Relaxed structures from a DFT study of As on Si's site next to O on C's site in SiC (P63mc); 4H polytype, on the C site with 4 Si at 1.88 to 1.90 Å and the Si site with 4 C at 1.88 to 1.89 Å

They can include metastable forms, forms that only their symmetry keeps from distorting, and reference structures, such as a clean host or a free molecule. Many lattices were held, and may come from another functional. Learned potentials proposed many of the starting structures, and made any amorphous part.

A supercell with the defect (1 As, 79 C, 1 O and 79 Si atoms, charge +1), relaxed in r2SCAN:
160
Lattice="-6.1558 10.6622 0 7.6948 -2.6655 -10.0772 -12.3116 -5.3311 0" pbc="T T T"
Si -3.092 -5.328 -10.075
Si -0.036 -5.311 -10.076
Si -1.543 -2.656 -10.075
Si 7.683 -2.671 -10.075
Si 1.527 -2.643 -10.075
Si -3.07 0 -10.073
Si 0.037 -0.023 -10.061
Si 1.595 2.645 -10.061
Si -7.74 2.669 -10.073
Si 0.013 5.321 -10.069
As -1.513 2.659 -10.024
C -6.154 -5.337 -8.188
C -3.083 -5.328 -8.186
C -7.681 -2.663 -8.192
C -4.613 -2.662 -8.189
C -1.539 -2.663 -8.186
C 1.543 -2.674 -8.189
C 4.618 -2.683 -8.197
C -9.229 0 -8.189
C -6.147 0.011 -8.2
C -3.071 0.005 -8.192
C 0.02 -0.014 -8.176
C 3.088 -0.007 -8.189
C -10.773 2.663 -8.186
C -7.699 2.672 -8.186
C -4.585 2.691 -8.241
C 1.564 2.655 -8.177
C -6.165 5.334 -8.188
C -3.08 5.288 -8.238
C 0.004 5.321 -8.188
C -1.469 2.626 -8.076
Si -4.617 -6.221 -7.555
Si -6.152 -3.555 -7.563
Si -3.078 -3.553 -7.555
Si -0.002 -3.551 -7.556
Si -7.689 -0.886 -7.563
Si -4.613 -0.884 -7.565
Si -1.53 -0.889 -7.554
Si 4.618 -0.899 -7.564
Si -9.234 1.774 -7.554
Si -6.153 1.786 -7.577
Si -3.065 1.771 -7.551
Si 3.098 1.772 -7.553
Si -4.627 4.448 -7.563
Si 1.55 4.434 -7.553
Si -3.077 7.094 -7.575
Si 0.003 7.101 -7.557
Si 1.553 -0.901 -7.549
Si 0.054 1.747 -7.513
Si -7.707 4.449 -7.549
Si -1.524 4.432 -7.548
C -7.702 -6.229 -5.671
C -9.226 -3.557 -5.66
C -6.158 -3.552 -5.669
C -3.083 -3.549 -5.656
C -10.771 -0.892 -5.659
C -7.693 -0.883 -5.668
C -4.619 -0.878 -5.673
C -1.539 -0.887 -5.66
C 1.542 -0.898 -5.659
C -12.31 1.774 -5.664
C -9.233 1.779 -5.661
C -6.15 1.791 -5.681
C -3.079 1.779 -5.664
C -10.777 4.445 -5.655
C -4.619 4.443 -5.671
C -1.539 4.44 -5.662
C -6.158 7.108 -5.663
C -3.078 7.093 -5.677
C 0.022 1.763 -5.632
C -7.709 4.454 -5.645
Si -6.171 -5.333 -5.062
Si -4.624 -2.651 -5.062
Si -6.157 0.012 -5.051
Si -10.762 -2.668 -5.026
Si -7.695 -2.661 -5.043
Si -1.537 -2.665 -5.04
Si -12.308 -0.002 -5.038
Si -9.233 0.002 -5.039
Si -3.078 0.001 -5.042
Si 0.007 -0.01 -5.026
Si 3.075 -0.004 -5.042
Si -10.772 2.664 -5.04
Si -7.695 2.671 -5.042
Si -4.614 2.669 -5.039
Si -1.529 2.659 -5.038
Si -9.251 5.344 -5.02
Si -6.157 5.333 -5.038
Si -3.077 5.325 -5.038
Si -4.615 7.989 -5.042
Si -1.54 7.989 -5.047
C -9.25 -5.332 -3.155
C -7.704 -2.657 -3.151
C -4.635 -2.637 -3.169
C -12.313 -0.001 -3.151
C -6.163 0.018 -3.162
C -3.082 -0.002 -3.153
C -13.855 2.666 -3.156
C -7.697 2.677 -3.153
C -4.616 2.667 -3.153
C -1.539 2.66 -3.151
C -12.347 5.332 -3.169
C -3.077 5.328 -3.152
C -4.617 7.99 -3.151
C -10.773 -2.664 -3.142
C -9.236 0.006 -3.149
C -0.005 -0.009 -3.144
C -10.774 2.668 -3.15
C -6.158 5.329 -3.15
C -9.28 5.359 -3.074
C -7.695 7.993 -3.149
Si -10.862 6.27 -2.607
Si -10.785 -4.442 -2.517
Si -7.732 -4.433 -2.529
Si -12.314 -1.778 -2.518
Si -9.244 -1.768 -2.516
Si -3.077 -1.78 -2.539
Si -6.18 -1.748 -2.53
Si -13.849 0.889 -2.523
Si -10.776 0.889 -2.521
Si -7.7 0.899 -2.52
Si -4.619 0.891 -2.524
Si -1.542 0.883 -2.521
Si -9.236 3.549 -2.511
Si -15.395 3.555 -2.522
Si -12.314 3.555 -2.542
Si -6.152 3.554 -2.517
Si -3.074 3.552 -2.52
Si -7.685 6.223 -2.509
Si -4.612 6.216 -2.517
Si -6.154 8.881 -2.517
O -11.333 6.537 -0.907
C -10.8 -4.439 -0.623
C -12.32 -1.777 -0.624
C -9.254 -1.764 -0.623
C -6.197 -1.73 -0.63
C -13.832 0.906 -0.629
C -10.775 0.897 -0.626
C -7.694 0.888 -0.625
C -4.615 0.881 -0.628
C -1.553 0.87 -0.626
C -9.187 3.477 -0.617
C -6.137 3.544 -0.621
C -15.391 3.561 -0.626
C -12.281 3.606 -0.646
C -3.067 3.555 -0.625
C -13.926 6.233 -0.629
C -7.588 6.216 -0.615
C -4.586 6.216 -0.623
C -9.257 8.826 -0.644
C -6.156 8.88 -0.623
Si -15.367 0.005 -0.002
Si -12.309 0.001 -0.001
Si -3.089 -0.019 -0.005
Si -16.924 2.659 0.001
Si -13.846 2.683 -0.007
Si -4.6 2.66 0
Si -1.542 2.656 0
Si -12.418 5.357 -0.033
Si -10.843 8.064 -0.032
